Relaxed structures: R-3m NaInS2(10-14) on Fd-3m MgAl2O4(110)

3 cells of NaInS2(10-14) on 2 of MgAl2O4(110), with [20-2-1] along [001]; the film is strained by +2.0% and −0.2% in the plane and −0.3% along its normal. The learned potential PET-MAD placed the film on the substrate, for up to three pairs of terminations. DFT then relaxed up to 6 Å on each side of the interface, with the rest of the substrate held and the rest of the film rigid, and the same atoms of each slab alone.

The interface (56 Al, 21 In, 28 Mg, 21 Na, 112 O and 42 S atoms), relaxed in r2SCAN+rVV10:
280
Lattice="0 8.0617 0 -11.401 0 0 0 0 51.84" pbc="T T F"
O -7.704 4.549 6.665
O -2.004 4.549 6.665
O -8.472 1.198 6.87
O -2.772 1.198 6.87
Al -8.395 3.001 6.998
Al -2.694 3.001 6.998
O -9.925 2.97 7.928
O -4.225 2.97 7.928
Mg -5.924 4.125 7.917
Mg -0.223 4.125 7.917
Mg -8.451 5.984 7.864
Mg -2.751 5.984 7.864
Al -9.83 0.89 8.144
Al -4.129 0.89 8.144
O -9.999 7.169 8.073
O -4.298 7.169 8.073
O -7.023 7.204 8.181
O -1.322 7.204 8.181
Al -7.235 0.88 8.286
Al -1.535 0.88 8.286
O -7.191 2.736 8.329
O -1.491 2.736 8.329
O -11.335 0.906 9.204
O -5.634 0.906 9.204
Al -11.342 6.991 9.357
Al -5.642 6.991 9.357
O -8.62 1.151 9.487
O -2.92 1.151 9.487
Al -8.533 3.035 9.632
Al -2.833 3.035 9.632
O -8.538 4.902 9.612
O -2.838 4.902 9.612
O -11.397 5.119 9.585
O -5.697 5.119 9.585
Mg -11.393 1.99 10.868
Mg -5.693 1.99 10.868
O -9.838 3.14 10.926
O -4.138 3.14 10.926
Al -9.982 5.048 10.892
Al -4.281 5.048 10.892
Al -7.115 5.063 10.906
Al -1.414 5.063 10.906
O -10.142 6.923 10.897
O -6.945 6.942 10.917
O -4.442 6.923 10.897
O -1.244 6.942 10.917
O -7.262 3.13 10.978
O -1.561 3.13 10.978
Mg -8.552 7.974 10.972
Mg -2.851 7.974 10.972
O -8.551 4.93 12.18
O -2.85 4.93 12.18
O -5.7 5.147 12.18
O 0 5.147 12.18
Al -8.551 3.023 12.333
Al -2.85 3.023 12.333
Al -5.7 7.054 12.333
Al 0 7.054 12.333
O -5.7 0.899 12.486
O 0 0.899 12.486
O -8.551 1.116 12.486
O -2.85 1.116 12.486
Al -9.976 1.008 13.758
Al -7.126 1.008 13.758
Al -4.275 1.008 13.758
Al -1.425 1.008 13.758
O -9.823 2.915 13.758
O -7.279 2.915 13.758
O -4.122 2.915 13.758
O -1.578 2.915 13.758
Mg -5.7 4.031 13.758
Mg 0 4.031 13.758
Mg -8.551 6.046 13.758
Mg -2.85 6.046 13.758
O -10.129 7.162 13.758
O -6.972 7.162 13.758
O -4.429 7.162 13.758
O -1.272 7.162 13.758
O -5.7 0.899 15.03
O 0 0.899 15.03
O -8.551 1.116 15.03
O -2.85 1.116 15.03
Al -8.551 3.023 15.184
Al -2.85 3.023 15.184
Al -5.7 7.054 15.184
Al 0 7.054 15.184
O -8.551 4.93 15.337
O -2.85 4.93 15.337
O -5.7 5.147 15.337
O 0 5.147 15.337
Mg -8.551 0 16.609
Mg -2.85 0 16.609
Mg -5.7 2.015 16.609
Mg 0 2.015 16.609
O -9.823 3.131 16.609
O -7.279 3.131 16.609
O -4.122 3.131 16.609
O -1.578 3.131 16.609
Al -9.976 5.039 16.609
Al -7.126 5.039 16.609
Al -4.275 5.039 16.609
Al -1.425 5.039 16.609
O -10.129 6.946 16.609
O -6.972 6.946 16.609
O -4.429 6.946 16.609
O -1.272 6.946 16.609
O -8.551 4.93 17.881
O -2.85 4.93 17.881
O -5.7 5.147 17.881
O 0 5.147 17.881
Al -8.551 3.023 18.034
Al -2.85 3.023 18.034
Al -5.7 7.054 18.034
Al 0 7.054 18.034
O -5.7 0.899 18.187
O 0 0.899 18.187
O -8.551 1.116 18.187
O -2.85 1.116 18.187
Al -9.976 1.008 19.459
Al -7.126 1.008 19.459
Al -4.275 1.008 19.459
Al -1.425 1.008 19.459
O -9.823 2.915 19.459
O -7.279 2.915 19.459
O -4.122 2.915 19.459
O -1.578 2.915 19.459
Mg -5.7 4.031 19.459
Mg 0 4.031 19.459
Mg -8.551 6.046 19.459
Mg -2.85 6.046 19.459
O -10.129 7.162 19.459
O -6.972 7.162 19.459
O -4.429 7.162 19.459
O -1.272 7.162 19.459
O -5.7 0.899 20.731
O 0 0.899 20.731
O -8.551 1.116 20.731
O -2.85 1.116 20.731
Al -8.551 3.023 20.884
Al -2.85 3.023 20.884
Al -5.7 7.054 20.884
Al 0 7.054 20.884
O -8.551 4.93 21.037
O -2.85 4.93 21.037
O -5.7 5.147 21.037
O 0 5.147 21.037
Mg -5.701 1.951 22.302
Mg -0.001 2.045 22.305
O -9.824 3.155 22.264
O -7.245 3.151 22.343
O -4.157 3.151 22.342
O -1.578 3.155 22.264
Al -9.995 5.06 22.329
Al -7.141 5.064 22.305
Al -4.261 5.064 22.305
Al -1.407 5.06 22.328
O -10.146 6.927 22.286
O -1.256 6.927 22.285
O -6.938 6.958 22.33
O -4.464 6.958 22.33
Mg -8.56 7.987 22.261
Mg -2.841 7.987 22.261
O -8.56 4.953 23.598
O -2.842 4.953 23.597
O -5.701 5.104 23.61
O -0.001 5.115 23.648
O -8.521 1.183 23.718
O -2.882 1.183 23.718
Al -8.625 3.08 23.682
Al -2.778 3.08 23.683
Al -0.002 6.997 23.823
O -0.002 0.893 23.864
Al -5.702 6.915 23.897
O -5.703 1.283 24.224
Mg -5.703 3.497 24.63
Al -9.902 0.933 24.918
Al -1.503 0.933 24.92
O -9.97 2.792 25.016
O -1.435 2.794 25.019
O -10.056 7.244 25.025
O -1.349 7.245 25.026
Al -7.323 0.945 25.059
Al -4.082 0.947 25.059
O -7.052 7.254 25.059
O -4.353 7.256 25.058
O -7.413 2.978 25.189
O -3.992 2.976 25.186
Mg -8.603 6.053 25.309
Mg -2.804 6.054 25.308
Mg 0 4.136 25.46
O -8.675 1.135 26.337
O -2.73 1.136 26.337
Al -8.736 3.006 26.407
Al -2.672 3.006 26.407
O -9.361 4.696 26.564
O -2.058 4.698 26.566
S -0.013 2.951 28.326
Na -9.455 0.658 28.449
Na -1.972 0.659 28.454
S -7.559 3.005 28.491
S -3.869 3.004 28.486
Na -5.716 0.747 28.642
In -9.582 4.901 28.67
In -1.847 4.903 28.671
S -7.552 6.616 28.711
S -3.878 6.617 28.711
S -0.013 6.715 28.719
In -5.713 4.795 28.851
Na -0.015 2.634 31.179
Na -7.651 2.647 31.32
Na -3.78 2.646 31.317
S -9.527 4.842 31.256
S -1.903 4.842 31.256
In -7.625 6.699 31.336
In -3.807 6.7 31.336
In -0.015 6.716 31.334
S -9.507 0.473 31.414
S -5.716 0.467 31.44
S -1.924 0.473 31.414
S -5.715 4.808 31.362
S -7.616 6.704 33.971
S -3.815 6.704 33.971
S -0.015 6.704 33.971
In -9.516 0.489 34.064
In -5.715 0.489 34.064
In -1.915 0.489 34.064
Na -9.516 4.521 34.064
Na -5.715 4.521 34.064
Na -1.915 4.521 34.064
S -7.616 2.337 34.158
S -3.815 2.337 34.158
S -0.015 2.337 34.158
S -9.516 0.514 36.703
S -5.715 0.514 36.703
S -1.915 0.514 36.703
In -7.616 2.361 36.796
In -3.815 2.361 36.796
In -0.015 2.361 36.796
Na -7.616 6.392 36.796
Na -3.815 6.392 36.796
Na -0.015 6.392 36.796
S -9.516 4.208 36.889
S -5.716 4.208 36.889
S -1.915 4.208 36.889
S -7.616 2.386 39.434
S -3.815 2.386 39.434
S -0.015 2.386 39.434
Na -9.516 0.203 39.527
Na -5.715 0.203 39.527
Na -1.915 0.203 39.527
In -9.516 4.233 39.527
In -5.715 4.233 39.527
In -1.915 4.233 39.527
S -7.616 6.08 39.62
S -3.815 6.08 39.62
S -0.015 6.08 39.62
S -9.516 4.275 42.189
S -5.716 4.275 42.189
S -1.915 4.275 42.189
S -9.516 7.958 42.241
S -5.716 7.958 42.241
S -1.915 7.958 42.241
Na -7.616 2.097 42.308
Na -3.815 2.097 42.308
Na -0.015 2.097 42.308
In -7.616 6.096 42.274
In -3.815 6.096 42.274
In -0.015 6.096 42.274
In -9.513 0.058 44.772
In -5.713 0.058 44.772
In -1.912 0.058 44.772
S -7.617 6.245 44.919
S -3.817 6.245 44.919
S -0.017 6.245 44.919
Na -9.512 3.967 45.043
Na -5.712 3.967 45.043
Na -1.911 3.967 45.043
S -7.611 1.726 45.195
S -3.811 1.726 45.195
S -0.011 1.726 45.195

The strained slab of R-3m NaInS2(10-14) alone (21 In, 21 Na and 42 S atoms), relaxed in r2SCAN+rVV10:
84
Lattice="0 8.0617 0 -11.401 0 0 0 0 30.24" pbc="T T F"
S -7.616 3.022 6.721
S -3.816 3.022 6.721
S -0.016 3.022 6.721
Na -9.518 0.782 6.873
Na -5.717 0.782 6.873
Na -1.917 0.782 6.873
S -7.621 6.566 6.997
S -3.82 6.566 6.997
S -0.02 6.566 6.997
In -9.518 4.69 7.143
In -5.717 4.69 7.143
In -1.917 4.69 7.143
Na -7.619 2.652 9.608
Na -3.818 2.652 9.608
Na -0.018 2.652 9.608
In -7.619 6.715 9.641
In -3.819 6.715 9.641
In -0.018 6.715 9.641
S -9.519 0.474 9.728
S -5.719 0.474 9.728
S -1.919 0.474 9.728
S -9.52 4.852 9.675
S -5.719 4.852 9.675
S -1.919 4.852 9.675
S -7.619 6.73 12.296
S -3.819 6.73 12.296
S -0.019 6.73 12.296
In -9.519 0.516 12.389
In -5.719 0.516 12.389
In -1.919 0.516 12.389
Na -9.519 4.547 12.389
Na -5.719 4.547 12.389
Na -1.919 4.547 12.389
S -7.619 2.363 12.482
S -3.819 2.363 12.482
S -0.019 2.363 12.482
S -9.519 0.54 15.027
S -5.719 0.54 15.027
S -1.919 0.54 15.027
In -7.619 2.388 15.12
In -3.819 2.388 15.12
In -0.019 2.388 15.12
Na -7.619 6.419 15.12
Na -3.819 6.419 15.12
Na -0.019 6.419 15.12
S -9.52 4.235 15.213
S -5.719 4.235 15.213
S -1.919 4.235 15.213
S -7.619 2.412 17.758
S -3.819 2.412 17.758
S -0.019 2.412 17.758
Na -9.519 0.229 17.851
Na -5.719 0.229 17.851
Na -1.919 0.229 17.851
In -9.519 4.26 17.851
In -5.719 4.26 17.851
In -1.919 4.26 17.851
S -7.619 6.107 17.945
S -3.819 6.107 17.945
S -0.019 6.107 17.945
S -9.52 4.301 20.514
S -5.719 4.301 20.514
S -1.919 4.301 20.514
Na -7.619 2.123 20.632
Na -3.819 2.123 20.632
Na -0.018 2.123 20.632
In -7.619 6.122 20.599
In -3.819 6.122 20.599
In -0.019 6.122 20.599
S -9.52 7.985 20.565
S -5.719 7.985 20.565
S -1.919 7.985 20.565
In -9.517 0.084 23.097
In -5.716 0.084 23.097
In -1.916 0.084 23.097
S -7.621 6.271 23.243
S -3.821 6.271 23.243
S -0.02 6.271 23.243
Na -9.516 3.993 23.367
Na -5.715 3.993 23.367
Na -1.915 3.993 23.367
S -7.615 1.753 23.52
S -3.815 1.753 23.52
S -0.014 1.753 23.52
